Relaxed structures: R-3m NaHoS2(0001) on F-43m GaAs(111)A

4 cells of NaHoS2(0001) on 4 of GaAs(111)A, with [11-20] along [10-1]; the film is strained by +1.6% and +1.6% in the plane and −1.2% along its normal. The learned potential PET-MAD placed the film on the substrate, for up to three pairs of terminations. DFT then relaxed up to 6 Å on each side of the interface, with the rest of the substrate held and the rest of the film rigid, and the same atoms of each slab alone.

The interface (28 As, 28 Ga, 12 Ho, 12 Na and 24 S atoms), relaxed in r2SCAN+rVV10:
104
Lattice="7.9899 0 0 3.9949 6.9194 0 0 0 56" pbc="T T F"
Ga 7.99 0.002 7.254
As 4 2.304 8.121
As 7.991 2.205 8.544
As 5.91 5.815 8.536
As 10.081 5.816 8.541
Ga 3.998 0.146 9.203
Ga 2.131 3.383 9.197
Ga 5.864 3.388 9.202
Ga 0.01 0 9.764
As 5.997 3.462 11.73
As 9.984 3.462 11.726
As 7.992 6.913 11.73
As 0.001 0.001 12.065
Ga 1.998 1.153 12.619
Ga 5.992 1.153 12.619
Ga 3.995 4.613 12.619
Ga 7.99 4.613 12.619
As 1.998 1.153 15.065
As 5.992 1.153 15.065
As 3.995 4.613 15.065
As 7.99 4.613 15.065
Ga 3.995 2.307 15.881
Ga 7.99 2.307 15.881
Ga 5.992 5.766 15.881
Ga 9.987 5.766 15.881
As 3.995 2.307 18.327
As 7.99 2.307 18.327
As 5.992 5.766 18.327
As 9.987 5.766 18.327
Ga 0 0 19.142
Ga 3.995 0 19.142
Ga 1.998 3.46 19.142
Ga 5.992 3.46 19.142
As 0 0 21.589
As 3.995 0 21.589
As 1.998 3.46 21.589
As 5.992 3.46 21.589
Ga 1.998 1.153 22.404
Ga 5.992 1.153 22.404
Ga 3.995 4.613 22.404
Ga 7.99 4.613 22.404
As 4.002 4.6 24.833
As 8.001 4.616 24.848
As 1.991 1.157 24.857
As 6.012 1.158 24.856
Ga 4.002 2.3 25.664
Ga 7.995 2.327 25.72
Ga 5.991 5.757 25.655
Ga 10.008 5.761 25.665
As 5.717 5.89 28.096
As 10.305 5.901 28.104
As 7.986 2.225 28.172
As 4 2.276 28.152
Ga 8.006 6.632 28.29
Ga 6.076 3.613 28.689
Ga 9.911 3.613 28.68
Na 1.845 0.978 30.017
Na 6.147 0.983 30.029
S 1.981 3.402 31.346
S 6.017 3.404 31.343
S 7.994 6.832 31.417
S 4 6.82 31.579
Ho 3.999 2.248 32.844
Ho 7.995 2.239 32.916
Ho 6.004 5.68 32.904
Ho 9.987 5.678 32.904
S 2.027 1.1 34.358
S 5.973 1.101 34.357
S 4.001 4.512 34.37
S 7.996 4.532 34.392
Na 2.003 3.387 36.137
Na 5.998 3.387 36.137
Na 4 6.847 36.137
Na 7.995 6.847 36.137
S 4 2.233 37.893
S 7.995 2.233 37.893
S 5.998 5.692 37.893
S 9.993 5.692 37.893
Ho 2.004 1.081 39.372
Ho 5.999 1.081 39.372
Ho 4.001 4.54 39.372
Ho 7.996 4.54 39.372
S 2.003 3.387 40.851
S 5.998 3.387 40.851
S 4.001 6.847 40.851
S 7.996 6.847 40.851
Na 4 2.234 42.607
Na 7.995 2.234 42.607
Na 5.998 5.694 42.607
Na 9.993 5.694 42.607
S 2.002 1.109 44.378
S 5.997 1.109 44.378
S 4 4.512 44.378
S 7.995 4.512 44.378
Ho 4 6.822 45.836
Ho 7.995 6.822 45.836
Ho 2.002 3.411 45.91
Ho 5.997 3.411 45.91
S 5.999 5.711 47.34
S 9.994 5.711 47.34
S 4 2.212 47.408
S 7.995 2.212 47.408
Na 2.003 1.046 48.741
Na 5.998 1.046 48.741

The strained slab of R-3m NaHoS2(0001) alone (12 Ho, 12 Na and 24 S atoms), relaxed in r2SCAN+rVV10:
48
Lattice="7.9899 0 0 3.9949 6.9194 0 0 0 32" pbc="T T F"
Na 1.998 1.111 6.663
Na 5.993 1.112 6.663
S 3.995 6.86 7.994
S 7.99 6.86 7.994
S 1.997 3.368 8.058
S 5.992 3.368 8.058
Ho 3.996 2.254 9.541
Ho 7.991 2.254 9.541
Ho 5.994 5.66 9.476
Ho 9.989 5.66 9.475
S 1.999 1.05 10.991
S 5.994 1.05 10.99
S 3.997 4.562 10.986
S 7.992 4.562 10.986
Na 1.999 3.383 12.762
Na 5.994 3.383 12.762
Na 3.996 6.843 12.762
Na 7.991 6.843 12.762
S 3.997 2.228 14.518
S 7.991 2.228 14.518
S 5.994 5.688 14.518
S 9.989 5.688 14.518
Ho 2 1.077 15.997
Ho 5.995 1.077 15.997
Ho 3.998 4.536 15.997
Ho 7.993 4.536 15.997
S 1.999 3.383 17.476
S 5.994 3.383 17.476
S 3.997 6.843 17.476
S 7.992 6.843 17.476
Na 3.996 2.23 19.232
Na 7.991 2.23 19.232
Na 5.994 5.689 19.232
Na 9.989 5.689 19.232
S 1.999 1.105 21.003
S 5.993 1.105 21.003
S 3.996 4.508 21.003
S 7.991 4.508 21.003
Ho 1.998 3.407 22.534
Ho 5.993 3.407 22.534
Ho 3.996 6.818 22.461
Ho 7.991 6.818 22.461
S 3.996 2.208 24.033
S 7.991 2.208 24.033
S 5.995 5.707 23.964
S 9.99 5.707 23.964
Na 1.999 1.042 25.365
Na 5.994 1.042 25.365

The interface (28 As, 28 Ga, 12 Ho, 12 Na and 24 S atoms), relaxed in r2SCAN+rVV10:
104
Lattice="7.9899 0 0 3.9949 6.9194 0 0 0 56" pbc="T T F"
As 4.051 2.331 7.055
As 7.944 2.33 7.057
As 5.997 5.704 7.052
Ga 5.997 3.459 8.132
Ga 0.418 0.232 8.153
Ga 3.59 0.231 8.15
Ga 2.004 2.982 8.15
As 5.994 3.458 10.585
As 9.989 3.481 10.56
As 8.008 6.909 10.563
As 11.969 6.908 10.563
Ga 1.998 1.155 11.387
Ga 5.993 1.17 11.383
Ga 4.011 4.605 11.384
Ga 7.975 4.605 11.384
As 1.998 1.153 13.841
As 5.992 1.153 13.841
As 3.995 4.613 13.841
As 7.99 4.613 13.841
Ga 3.995 2.307 14.657
Ga 7.99 2.307 14.657
Ga 5.992 5.766 14.657
Ga 9.987 5.766 14.657
As 3.995 2.307 17.103
As 7.99 2.307 17.103
As 5.992 5.766 17.103
As 9.987 5.766 17.103
Ga 0 0 17.919
Ga 3.995 0 17.919
Ga 1.998 3.46 17.919
Ga 5.992 3.46 17.919
As 0 0 20.365
As 3.995 0 20.365
As 1.998 3.46 20.365
As 5.992 3.46 20.365
Ga 1.998 1.153 21.18
Ga 5.992 1.153 21.18
Ga 3.995 4.613 21.18
Ga 7.99 4.613 21.18
As 1.998 1.153 23.627
As 5.992 1.153 23.627
As 3.995 4.613 23.627
As 7.99 4.613 23.627
Ga 7.993 2.303 24.341
Ga 3.998 2.311 24.47
Ga 5.986 5.764 24.467
Ga 10.002 5.756 24.515
As 7.682 2.526 26.7
As 4.078 2.357 26.932
As 5.904 5.644 26.941
As 10.072 5.696 27.107
Ga 7.937 6.902 27.117
Ga 8.142 0.31 27.552
Ga 1.874 3.128 27.633
Ga 5.97 3.358 28.549
As 8.575 1.981 29.487
Na 5.634 5.959 30.065
Na 9.667 6.061 30.073
S 1.602 1.412 31.605
S 3.601 4.916 31.627
S 7.639 4.929 31.621
S 5.605 1.39 31.661
Ho 5.613 3.713 33.031
Ho 3.66 0.27 33.127
Ho 7.567 0.275 33.139
Ho 9.606 3.764 33.091
S 3.6 2.597 34.552
S 7.61 2.605 34.565
S 5.611 6.044 34.556
S 9.597 6.028 34.619
Na 1.611 1.434 36.343
Na 5.606 1.434 36.343
Na 3.609 4.893 36.343
Na 7.604 4.893 36.343
S 3.609 0.279 38.099
S 7.604 0.279 38.099
S 5.606 3.739 38.099
S 9.601 3.739 38.099
Ho 3.61 2.587 39.578
Ho 7.605 2.587 39.578
Ho 5.607 6.047 39.578
Ho 9.602 6.047 39.578
S 1.612 1.434 41.057
S 5.607 1.434 41.057
S 3.609 4.893 41.057
S 7.604 4.893 41.057
Na 3.609 0.28 42.813
Na 7.604 0.28 42.813
Na 5.606 3.74 42.813
Na 9.601 3.74 42.813
S 3.608 2.559 44.584
S 7.603 2.559 44.584
S 5.606 6.075 44.584
S 9.601 6.075 44.584
Ho 3.608 4.868 46.042
Ho 7.603 4.868 46.042
Ho 1.611 1.457 46.115
Ho 5.606 1.457 46.115
S 5.607 3.758 47.546
S 9.602 3.758 47.546
S 3.608 0.259 47.614
S 7.603 0.259 47.614
Na 5.607 6.012 48.946
Na 9.602 6.012 48.946
